Relaxed structures from a DFT study of Si on Pt's site paired with one Pt vacancy in Pt2Si (I4/mmm)

They can include metastable forms and reference structures, such as a clean host or a free molecule. Learned potentials proposed many of the starting structures, and made any amorphous part.

A periodic cell (Pt62Si33), relaxed in r2SCAN:
95
Lattice="0 0 -11.9184 -7.8876 7.8876 5.9592 7.8876 7.8876 -5.9592" pbc="T T T"
Si 5.915 5.923 -14.902
Si 5.915 9.838 -14.914
Pt 3.945 5.919 -13.405
Pt 1.977 7.891 -13.407
Pt 5.915 7.886 -13.398
Pt 3.995 9.896 -13.383
Pt 2.011 11.831 -13.37
Si 3.943 3.943 -11.917
Si 3.936 7.9 -11.907
Si 0.014 11.831 -11.923
Pt -0.017 1.985 -10.453
Pt -0.017 5.902 -10.453
Pt -1.973 3.943 -10.402
Pt 1.966 3.943 -10.431
Pt 3.934 5.916 -10.421
Pt 1.944 7.861 -10.43
Pt 5.915 7.895 -10.428
Pt -0.002 9.856 -10.441
Pt 3.954 9.864 -10.414
Pt 1.973 11.831 -10.409
Pt -0.002 13.806 -10.441
Si -1.973 5.935 -8.955
Si 1.93 1.988 -8.921
Si 1.93 5.898 -8.921
Si 5.915 5.918 -8.944
Si 1.965 9.841 -8.949
Si -1.973 9.851 -8.943
Pt 3.934 5.911 -7.458
Pt 5.915 7.905 -7.494
Pt 3.948 9.869 -7.48
Pt -1.973 11.831 -7.453
Pt 1.962 11.831 -7.459
Pt -0.053 2.008 -7.424
Si -1.973 3.943 -7.367
Pt 1.931 3.943 -7.411
Pt -3.893 5.878 -7.424
Pt -0.053 5.878 -7.424
Pt -5.911 7.883 -7.448
Pt -1.973 7.888 -7.439
Pt 1.965 7.883 -7.448
Pt -3.943 9.854 -7.446
Pt -0.003 9.855 -7.446
Pt -0.003 13.807 -7.446
Si 3.928 3.943 -5.963
Si 3.95 7.898 -5.986
Si -0.001 11.831 -5.958
Si 0.006 0.013 -5.947
Si -3.951 7.873 -5.947
Si 0.006 7.873 -5.947
Si -3.858 3.943 -5.841
Si -0.088 3.943 -5.841
Pt -0.012 1.977 -4.455
Pt -3.934 5.91 -4.455
Pt -0.012 5.91 -4.455
Pt 3.944 5.918 -4.482
Pt -5.943 7.913 -4.471
Pt -1.973 7.879 -4.468
Pt 1.998 7.913 -4.471
Pt 5.915 7.882 -4.498
Pt -3.953 9.858 -4.462
Pt 0.008 9.858 -4.462
Pt 3.959 9.872 -4.494
Pt -1.973 11.831 -4.468
Pt 1.976 11.831 -4.472
Pt 0.008 13.803 -4.462
Pt 1.969 3.943 -4.45
Si -1.973 2.07 -3.059
Si -1.973 5.816 -3.059
Si -5.923 5.932 -2.99
Si 1.977 5.932 -2.99
Si -1.973 9.856 -2.985
Si 2.013 9.876 -2.962
Pt -0.005 1.981 -1.521
Pt -1.973 3.943 -1.517
Pt 1.98 3.943 -1.5
Pt -3.94 5.905 -1.521
Pt -0.005 5.905 -1.521
Pt -5.922 7.891 -1.488
Pt -1.973 7.869 -1.535
Pt -3.953 9.862 -1.498
Pt 0.008 9.862 -1.498
Pt -1.973 11.831 -1.49
Pt 0.008 13.799 -1.498
Si -0.008 0.011 -0.027
Si -3.94 3.943 -0.016
Si -0.006 3.943 -0.016
Si -3.938 7.876 -0.027
Si -0.008 7.876 -0.027
Pt -3.929 5.902 1.465
Pt -5.89 7.861 1.489
Pt -1.973 7.891 1.462
Pt -3.943 9.856 1.478
Pt -1.973 11.831 1.482
Si -5.875 5.898 2.997
Si -5.911 9.842 2.97

A periodic cell (Pt62Si33), relaxed in r2SCAN:
95
Lattice="0 0 -11.9184 -7.8876 7.8876 5.9592 7.8876 7.8876 -5.9592" pbc="T T T"
Si 5.909 9.782 -14.966
Si 5.894 5.933 -14.879
Pt 3.91 5.893 -13.406
Pt 5.904 7.924 -13.416
Pt 3.945 9.923 -13.388
Si 3.922 3.922 -11.912
Si 0.009 7.885 -11.914
Si 3.932 7.907 -11.942
Si 0.017 11.838 -11.907
Si 3.581 11.844 -11.756
Pt 0.048 1.957 -10.569
Pt 0.005 5.88 -10.459
Pt 5.902 7.911 -10.457
Pt 1.973 3.95 -10.439
Pt 3.944 5.927 -10.447
Pt 1.974 7.907 -10.426
Pt -0.019 9.848 -10.399
Pt 3.899 9.865 -10.377
Pt -1.976 11.832 -10.421
Pt -0.019 13.811 -10.388
Pt 1.857 11.842 -10.213
Si -1.931 5.836 -8.985
Si 5.922 5.931 -8.964
Si 1.87 1.962 -8.905
Si 2.005 5.962 -8.945
Si -1.979 9.84 -8.93
Si 1.97 9.842 -8.861
Pt -0.616 3.726 -8.58
Pt 1.993 3.946 -7.493
Pt -3.886 5.805 -7.463
Pt -1.977 7.849 -7.465
Pt 5.933 7.892 -7.475
Pt 3.973 5.939 -7.448
Pt 0.123 6.038 -7.403
Pt 2.038 7.953 -7.397
Pt -3.943 9.839 -7.443
Pt -0.016 9.864 -7.416
Pt 3.99 9.895 -7.412
Pt -1.986 11.834 -7.441
Pt -0.023 13.834 -7.418
Pt 1.992 11.842 -7.342
Si -2.384 3.868 -7.169
Si -0.027 0.164 -6.058
Si 0.039 3.906 -6.037
Si 3.944 3.95 -5.973
Si -3.947 7.843 -5.965
Si -0.013 7.91 -5.925
Si 3.97 7.902 -5.939
Si -0.015 11.848 -5.945
Pt -2.029 3.937 -4.667
Pt -0.016 2.009 -4.496
Pt 1.979 3.935 -4.476
Pt -0.027 5.872 -4.479
Pt 3.939 5.91 -4.466
Pt -1.99 7.879 -4.46
Pt 1.95 7.855 -4.457
Pt 5.926 7.876 -4.505
Pt -0.009 9.863 -4.459
Pt 3.963 9.877 -4.471
Pt -1.983 11.834 -4.469
Pt 1.986 11.834 -4.494
Pt -0.006 13.846 -4.519
Pt -3.974 5.911 -4.398
Pt -5.902 7.855 -4.449
Pt -3.97 9.847 -4.446
Si -1.971 1.988 -3.015
Si -1.968 5.89 -2.995
Si 1.955 5.889 -2.981
Si 1.982 9.838 -3.005
Si -1.99 9.861 -2.973
Si -5.918 5.963 -2.877
Pt 1.925 11.832 -1.58
Pt 0.012 1.942 -1.534
Pt -1.939 3.933 -1.54
Pt 1.947 3.917 -1.479
Pt -0.003 5.917 -1.504
Pt -5.938 7.934 -1.47
Pt -1.97 7.888 -1.491
Pt 1.971 7.891 -1.504
Pt -3.95 9.859 -1.488
Pt -0.006 9.857 -1.492
Pt -1.966 11.836 -1.493
Pt 0.004 13.796 -1.527
Pt -3.909 5.896 -1.439
Si -0.061 3.942 -0.005
Si -3.943 7.878 0.004
Si 0.037 15.73 -0.028
Si -3.787 3.942 0.087
Pt -3.904 5.89 1.492
Pt -5.937 7.921 1.454
Pt -1.964 7.863 1.483
Pt -3.93 9.854 1.482
Si -5.902 5.936 2.919
Si -5.909 9.85 2.968
Pt -5.879 7.845 4.44

A periodic cell (Pt62Si33), relaxed in r2SCAN:
95
Lattice="0 0 -11.9184 -7.8876 7.8876 5.9592 7.8876 7.8876 -5.9592" pbc="T T T"
Si 7.87 7.886 -17.849
Pt 5.923 7.9 -16.344
Si 5.907 5.924 -14.877
Si 5.858 9.801 -14.773
Pt 3.908 5.883 -13.421
Pt 5.92 7.873 -13.351
Pt 3.928 9.865 -13.351
Pt 1.975 11.833 -13.401
Si 3.93 7.875 -11.935
Si 0.001 11.831 -11.911
Pt 2.001 3.962 -10.464
Pt 0.017 5.946 -10.464
Pt 1.987 11.829 -10.45
Pt 0.023 2.012 -10.361
Pt -1.933 3.968 -10.362
Pt 3.958 5.921 -10.443
Pt -1.982 7.877 -10.418
Pt 1.976 7.903 -10.443
Pt 5.912 7.886 -10.432
Pt -0.005 9.858 -10.428
Pt 3.941 9.857 -10.431
Pt -0.007 13.792 -10.411
Si 2.013 5.958 -8.963
Si -2.035 5.907 -8.907
Si 5.919 5.918 -8.941
Si -1.971 9.848 -8.935
Si 5.89 9.835 -8.915
Si 1.972 9.864 -8.941
Si 1.979 13.794 -8.93
Si -0.441 3.503 -8.187
Pt 1.92 3.91 -7.563
Pt -0.035 5.865 -7.564
Pt -1.969 11.827 -7.452
Pt -3.941 5.896 -7.435
Pt 3.936 5.908 -7.43
Pt -1.971 7.874 -7.429
Pt 1.963 7.88 -7.431
Pt 5.906 7.876 -7.434
Pt -3.943 9.847 -7.448
Pt -0.001 9.855 -7.442
Pt 3.93 9.851 -7.434
Pt 1.967 11.827 -7.441
Pt 0.001 13.808 -7.442
Si 0.003 0.096 -6.014
Si -3.848 3.947 -6.015
Si 3.923 3.944 -5.962
Si -3.961 7.876 -5.961
Si -0.001 7.867 -5.962
Si -3.936 11.818 -5.969
Si -0.002 11.833 -5.951
Si -0.061 3.883 -5.863
Si 3.947 7.893 -5.931
Si 3.941 11.814 -5.93
Pt 1.962 3.929 -4.498
Pt -3.949 5.91 -4.473
Pt -0.015 5.906 -4.499
Pt 3.939 5.912 -4.459
Pt -5.928 7.874 -4.466
Pt -1.978 7.885 -4.467
Pt 1.967 7.884 -4.459
Pt -3.955 9.85 -4.459
Pt -0.004 9.851 -4.463
Pt -1.974 11.828 -4.469
Pt 1.959 11.825 -4.451
Pt -0.003 13.819 -4.491
Pt -0.014 1.945 -4.431
Pt -1.999 3.93 -4.431
Pt 3.956 9.868 -4.424
Si -1.981 5.91 -2.977
Si 1.943 5.888 -2.994
Si -1.985 9.861 -2.977
Si 1.979 9.851 -2.958
Si 1.962 13.811 -2.97
Si -5.925 9.798 -2.948
Pt -0.026 1.963 -1.457
Pt -1.982 3.918 -1.456
Pt 1.951 3.915 -1.495
Pt -3.932 5.888 -1.486
Pt -0.03 5.896 -1.494
Pt -5.936 7.891 -1.476
Pt -1.986 7.889 -1.489
Pt 1.937 7.853 -1.502
Pt -3.959 9.861 -1.47
Pt -0.006 9.863 -1.493
Pt -1.978 11.831 -1.483
Pt -0.005 13.8 -1.482
Si 0.005 3.949 -0.01
Si -3.956 7.871 -0.002
Si -0.016 7.897 -0.01
Pt -3.959 5.905 1.493
Pt -5.922 7.883 1.486
Pt -3.947 9.854 1.493
Pt -1.981 11.829 1.497
Si -5.922 9.851 2.982
Pt -5.944 7.9 4.474
